Relaxed structures from a DFT study of the aqueous equilibrium [Si(C2H4NO2)(OH)3] + H2O ⇌ [Si(C2H4NO2)(OH)4]⁻ + H⁺; ligand, in any protonation state: glycinate

They can include metastable forms and fragments. Learned potentials proposed many of the starting structures.

A dissolved species (2 C, 7 H, 1 N, 5 O and 1 Si atoms, singlet), relaxed in B3LYP-D4 in a continuum of water:
16
pbc="F F F"
Si -0.513 -0.716 -0.485
N 1.037 -0.257 0.722
C 1.072 1.199 0.923
C -0.336 1.707 0.693
O -1.114 0.822 0.088
O -0.722 2.818 1.004
H 0.911 -0.734 1.62
H 1.92 -0.601 0.334
H 1.726 1.669 0.173
H 1.424 1.486 1.923
O 0.584 -0.583 -1.73
O -1.929 -1.023 -1.369
O -0.633 -2.093 0.436
H 0.21 -0.732 -2.611
H -2.259 -0.299 -1.918
H -1.379 -2.663 0.197

A dissolved species (2 C, 9 H, 1 N, 6 O and 1 Si atoms, singlet), relaxed in B3LYP-D4 in a continuum of water:
19
pbc="F F F"
Si 0.114 1.562 0.112
N -0.211 -0.353 1.008
C 0.304 -1.618 0.465
C -0.483 -2.121 -0.717
O -0.045 -3.298 -1.141
O -1.422 -1.534 -1.231
H -1.211 -0.45 1.212
H 0.225 -0.223 1.924
H 1.349 -1.487 0.15
H 0.292 -2.415 1.226
O 1.668 0.973 -0.077
O -0.378 2.038 1.64
O 0.387 3.169 -0.426
O -1.014 1.188 -1.045
H -0.569 -3.595 -1.911
H 2.281 1.636 -0.426
H -0.437 3 1.731
H 0.446 3.273 -1.385
H -1.299 0.255 -1.111

A dissolved species (2 C, 7 H, 1 N, 5 O and 1 Si atoms, singlet), relaxed in B3LYP-D4 in a continuum of water:
16
pbc="F F F"
Si -0.129 -0.404 -0.861
N -0.392 -0.37 1.144
C 0.221 0.854 1.683
C 1.285 1.281 0.694
O 1.17 0.688 -0.483
O 2.15 2.103 0.933
H 0.053 -1.196 1.552
H -1.385 -0.427 1.386
H 0.658 0.712 2.68
H -0.527 1.659 1.74
O -1.656 0.259 -0.934
O 0.061 -2.045 -0.653
O 0.307 -0.293 -2.501
H -1.926 0.547 -1.818
H 0.321 -2.529 -1.451
H -0.21 -0.839 -3.11

A dissolved species (2 C, 9 H, 1 N, 6 O and 1 Si atoms, singlet), relaxed in B3LYP-D4 in a continuum of water:
19
pbc="F F F"
Si -0.39 -0.493 0.312
N 0.594 -0.089 -1.328
C 1.051 1.316 -1.326
C 0.988 1.846 0.098
O 0.375 1.067 0.936
O 1.477 2.932 0.405
H 0.001 -0.275 -2.142
H 1.393 -0.725 -1.404
H 0.382 1.929 -1.946
H 2.072 1.415 -1.718
O -1.114 -1.917 -0.296
O 0.901 -1.388 1.015
O -1.256 -0.588 2.095
O -1.727 0.47 -0.173
H -2.415 -0.052 -0.608
H -0.606 -2.717 -0.105
H -2.223 -0.489 2.084
H -1.05 -1.388 2.608
H 1.547 -0.854 1.494

A dissolved species (2 C, 7 H, 1 N, 5 O and 1 Si atoms, singlet), relaxed in B3LYP-D4 in a continuum of water:
16
pbc="F F F"
Si -0.839 0.401 -0.404
N 0.758 0.563 0.638
C 1.567 -0.676 0.643
C 0.632 -1.817 0.283
O -0.524 -1.405 -0.148
O 0.954 -2.994 0.387
H 1.301 1.365 0.297
H 0.492 0.816 1.599
H 2.038 -0.85 1.618
H 2.352 -0.608 -0.124
O -2.382 0.165 0.166
O -0.934 2.097 -0.324
O -0.466 0.205 -2.008
H -2.642 -0.759 0.296
H -1.825 2.466 -0.403
H -0.484 1.03 -2.516

A dissolved species (2 C, 7 H, 1 N, 5 O and 1 Si atoms, singlet), relaxed in B3LYP-D4 in a continuum of water:
16
pbc="F F F"
Si -0.38 -1.24 -1.002
N -0.532 0.873 1.537
C 0.827 1.155 1.02
C 0.904 1.236 -0.502
O 1.561 2.109 -1.038
O 0.267 0.328 -1.221
H -1.193 1.62 1.291
H -0.895 -0.093 1.131
H 1.49 0.338 1.346
H 1.198 2.096 1.438
O -1.126 -1.34 0.378
O 0.978 -2.143 -1.218
O -1.291 -1.47 -2.351
H -2.217 -1.187 -2.315
H 0.919 -3.096 -1.054
H -0.511 0.813 2.561

A dissolved species (2 C, 9 H, 1 N, 6 O and 1 Si atoms, singlet), relaxed in B3LYP-D4 in a continuum of water:
19
pbc="F F F"
Si -1.093 0.122 1.123
N 0.946 0.101 0.501
C 1.396 0.456 -0.853
C 1.204 -0.656 -1.852
O 0.657 -1.72 -1.613
O 1.708 -0.35 -3.04
H 1.357 0.785 1.14
H 1.365 -0.793 0.779
H 0.84 1.335 -1.209
H 2.465 0.723 -0.863
O -2.673 0.195 1.79
O -1.085 1.609 0.355
O -0.344 -0.002 2.614
O -1.367 -1.236 0.209
H -3.389 0.022 1.165
H -0.654 -1.536 -0.388
H 1.558 -1.084 -3.668
H -1.916 2.094 0.466
H -0.975 -0.065 3.346

A dissolved species with 12 outer waters (2 C, 31 H, 1 N, 17 O and 1 Si atoms, singlet), relaxed in B3LYP-D4 in a continuum of water:
52
pbc="F F F"
Si 0.329 0.226 0.687
N 1.977 0.887 1.591
C 2.064 2.338 1.373
C 0.645 2.83 1.183
O -0.226 1.856 1.016
O 0.32 4.008 1.151
H 1.906 0.691 2.593
H 2.824 0.387 1.267
H 2.624 2.552 0.451
H 2.545 2.87 2.205
O 1.201 0.185 -0.725
O -1.206 -0.196 0.066
O 0.356 -0.995 1.806
H 0.668 0.254 -1.553
H -1.617 0.471 -0.537
H -0.366 -1.674 1.783
O -2.444 1.615 -1.582
H -2.32 2.517 -1.199
H -3.36 1.328 -1.348
O -4.858 0.646 -0.687
H -4.479 0.127 0.066
H -5.26 -0.014 -1.273
O -0.24 0.816 -2.951
H -0.346 0.339 -3.787
H -1.146 1.031 -2.625
O -3.549 -0.584 1.396
H -3.68 -1.534 1.535
H -2.644 -0.508 1.003
O 4.254 -0.926 0.948
H 3.762 -1.606 1.457
H 4.02 -1.148 0.017
O 1.622 -3.697 -0.558
H 0.709 -3.363 -0.691
H 1.844 -3.486 0.375
O -1.023 -2.726 -0.934
H -1.585 -2.925 -1.696
H -1.154 -1.765 -0.729
O -1.404 -3.08 1.763
H -1.373 -3.18 0.784
H -0.901 -3.833 2.109
O 2.414 -2.773 2
H 2.383 -3.27 2.831
H 1.684 -2.109 2.055
O -1.972 4.152 -0.566
H -1.244 4.143 0.092
H -2.731 4.522 -0.092
O 3.161 -1.575 -1.549
H 2.692 -2.404 -1.295
H 2.5 -0.884 -1.317
O 1.155 3.181 -2.356
H 0.793 3.902 -2.891
H 0.674 2.381 -2.661

A dissolved species (2 C, 8 H, 1 N, 6 O and 1 Si atoms, charge -1, singlet), relaxed in B3LYP-D4 in a continuum of water:
18
pbc="F F F"
Si -1.276 0.13 0.254
N 0.725 0.608 0.439
C 1.698 0.351 -0.645
C 2.255 -1.078 -0.671
O 3.182 -1.296 -1.488
O 1.754 -1.933 0.118
H 1.077 0.192 1.307
H 0.714 1.615 0.618
H 2.554 1.037 -0.554
H 1.218 0.554 -1.613
O -1.206 1.17 -1.06
O -0.878 -1.476 0.131
O -2.978 -0.126 0.076
O -1.336 0.812 1.793
H -2.05 1.228 -1.53
H 0.083 -1.707 0.203
H -3.3 -0.942 0.483
H -2.239 0.86 2.138

A dissolved species (2 C, 8 H, 1 N, 6 O and 1 Si atoms, charge -1, singlet), relaxed in B3LYP-D4 in a continuum of water:
18
pbc="F F F"
Si 0.083 -0.465 1.218
N 0.497 0.804 -0.374
C -0.4 0.931 -1.543
C -0.198 -0.143 -2.619
O 0.558 -1.125 -2.354
O -0.81 0.032 -3.7
H 1.447 0.607 -0.703
H 0.561 1.723 0.07
H -1.444 0.882 -1.2
H -0.259 1.911 -2.023
O 0.183 -1.768 0.204
O -1.323 0.452 1.316
O 1.491 0.241 1.815
O -0.234 -1.482 2.58
H 0.384 -1.576 -0.747
H -1.945 0.126 1.982
H 1.775 -0.135 2.661
H -0.368 -1.014 3.416

A dissolved species (2 C, 8 H, 1 N, 6 O and 1 Si atoms, charge -1, singlet), relaxed in B3LYP-D4 in a continuum of water:
18
pbc="F F F"
Si -1.022 0.68 0.451
N 0.712 0.415 -0.639
C 1.739 -0.577 -0.251
C 1.463 -2 -0.75
O 0.346 -2.239 -1.299
O 2.38 -2.838 -0.572
H 1.149 1.34 -0.622
H 0.458 0.263 -1.62
H 2.722 -0.274 -0.64
H 1.816 -0.604 0.846
O -2.414 1.026 1.419
O 0.044 1.069 1.687
O -1.465 -0.885 0.125
O -1.309 1.841 -0.735
H -3.222 0.59 1.118
H -0.411 1.255 2.521
H -0.865 -1.406 -0.468
H -2.121 2.342 -0.573

A dissolved species (2 C, 8 H, 1 N, 6 O and 1 Si atoms, charge -1, singlet), relaxed in B3LYP-D4 in a continuum of water:
18
pbc="F F F"
Si -0.614 1.108 0.315
N 0.683 -0.495 0.575
C 0.56 -1.747 -0.204
C 1.212 -1.7 -1.591
O 1.654 -0.589 -2.011
O 1.259 -2.785 -2.219
H 1.644 -0.148 0.497
H 0.57 -0.731 1.564
H -0.506 -1.985 -0.331
H 1.018 -2.582 0.348
O -1.688 2.453 0.152
O -1.781 -0.039 0.697
O -0.072 1.29 -1.238
O 0.293 1.722 1.595
H 0.621 0.652 -1.544
H -2.218 2.649 0.937
H 0.05 2.628 1.831
H -2.685 0.298 0.626

A dissolved species with 12 outer waters (2 C, 32 H, 1 N, 18 O and 1 Si atoms, charge -1, singlet), relaxed in B3LYP-D4 in a continuum of water:
54
pbc="F F F"
Si 1.1 0.533 0.989
N -0.662 -0.375 1.493
C -1.915 0.403 1.595
C -2.641 0.62 0.268
O -3.727 1.24 0.311
O -2.097 0.169 -0.791
H -0.82 -1.165 0.861
H -0.515 -0.816 2.414
H -1.698 1.387 2.033
H -2.618 -0.106 2.272
O 1.718 -1.029 1.148
O 0.426 0.966 -0.472
O 2.612 1.296 0.671
O 0.846 1.408 2.401
H 2.68 -1.057 1.04
H -0.484 0.63 -0.664
H 2.987 1.238 -0.235
H 1.462 2.159 2.526
O -1.251 -2.399 -1.57
H -1.572 -1.526 -1.261
H -0.638 -2.189 -2.315
O 2.937 3.375 2.298
H 3.633 3.181 2.944
H 3.015 2.663 1.61
O 0.58 -3.378 0.256
H 1.041 -2.553 0.534
H -0.116 -3.063 -0.373
O -0.48 2.294 -4.301
H -0.517 2.159 -5.26
H -1.327 1.907 -3.952
O -2.714 1.144 -3.265
H -3.478 1.708 -3.016
H -2.472 0.737 -2.397
O 1.518 -0.081 4.666
H 2.413 -0.409 4.495
H 1.298 0.468 3.878
O -4.778 2.471 -1.897
H -5.658 2.101 -2.058
H -4.437 1.987 -1.102
O 1.351 0.707 -2.997
H 1.03 0.809 -2.065
H 0.767 1.307 -3.525
O -0.622 -1.799 4.135
H -0.381 -2.646 3.696
H 0.217 -1.352 4.378
O -0.261 -4.165 2.722
H 0.412 -4.79 3.031
H 0.022 -3.916 1.802
O 0.509 -1.809 -3.622
H 0.862 -0.905 -3.412
H 1.28 -2.395 -3.583
O 3.79 1.268 -1.881
H 2.996 1.082 -2.437
H 4.374 0.506 -2.015
